Relaxed point defects in Ni2Si3 (P63/mmc)

Each is one defect in a periodic cell, named by the atoms that it adds and removes. Nearby atoms may have rearranged, and its site needn't be the most stable one. Unless it was free, the lattice is the bulk crystal's, which may come from another functional.

One interstitial B atom (BNi28Si42), relaxed in r2SCAN with the lattice free:
71
Lattice="-7.3346 -6.3549 0.026 -9.1785 3.1893 0.0165 0.026 0.0162 -11.0435" pbc="T T T"
Si -14.707 -2.124 -10.358
Si -9.164 -5.295 -10.322
Si -10.998 -2.11 -10.301
Si -7.348 -2.115 -10.304
Si -3.663 -2.104 -10.326
Si -9.167 1.077 -10.318
Si -5.494 1.061 -10.314
Ni -10.985 -4.225 -9.453
Ni -7.331 -4.242 -9.453
Ni -12.865 -1.054 -9.456
Ni -5.501 -1.057 -9.463
Ni -1.828 -1.053 -9.485
Ni -7.329 2.135 -9.462
Ni -9.168 -1.04 -9.447
Si -12.821 -3.184 -8.28
Si -9.147 -3.175 -8.25
Si -5.509 -3.158 -8.293
Si -10.997 0.016 -8.292
Si -7.339 0.032 -8.262
Si -3.662 0.003 -8.286
Si 0.003 -0.002 -8.316
Ni -10.995 -4.252 -7.091
Ni -7.298 -4.251 -7.054
Ni -12.847 -1.052 -7.132
Ni -1.815 -1.059 -7.124
Ni -9.16 -1.046 -7.093
Ni -5.524 -1.04 -7.106
Ni -7.335 2.178 -7.064
Si -10.971 -2.134 -6.265
Si -3.675 -2.073 -6.292
Si -9.153 -5.298 -6.228
Si -14.666 -2.095 -6.152
Si -7.339 -2.122 -6.233
Si -9.159 1.074 -6.238
Si -5.511 1.077 -6.247
Si -12.766 -1.006 -4.983
Si -10.99 -4.247 -4.801
Si -1.833 -1.061 -4.84
Si -9.165 -1.044 -4.797
Si -5.51 -1.041 -4.816
Si -7.28 -4.26 -4.73
Si -7.336 2.196 -4.743
Ni -10.987 -2.128 -3.962
Ni -3.665 -2.094 -3.986
Ni -5.521 1.082 -3.955
Ni -9.148 -5.303 -3.943
B -14.729 -2.13 -3.908
Ni -7.334 -2.129 -3.944
Ni -9.171 1.093 -3.949
Ni -13.024 -1.15 -2.859
Si -9.203 -3.187 -2.764
Si -0.097 -0.05 -2.758
Si -10.948 0.043 -2.77
Si -7.362 -0.014 -2.773
Si -3.679 -0.007 -2.815
Si -12.729 -3.366 -2.66
Si -5.614 -2.974 -2.682
Ni -14.805 -2.18 -1.707
Ni -9.219 -5.308 -1.566
Ni -11.03 -2.115 -1.56
Ni -3.682 -2.121 -1.583
Ni -9.188 1.043 -1.566
Ni -5.52 1 -1.56
Ni -7.41 -2.121 -1.549
Si -7.374 -4.251 -0.719
Si -11.032 -4.241 -0.697
Si -9.217 -1.058 -0.686
Si -5.535 -1.096 -0.703
Si -1.848 -1.076 -0.733
Si -7.351 2.103 -0.727
Si -12.888 -1.07 -0.608
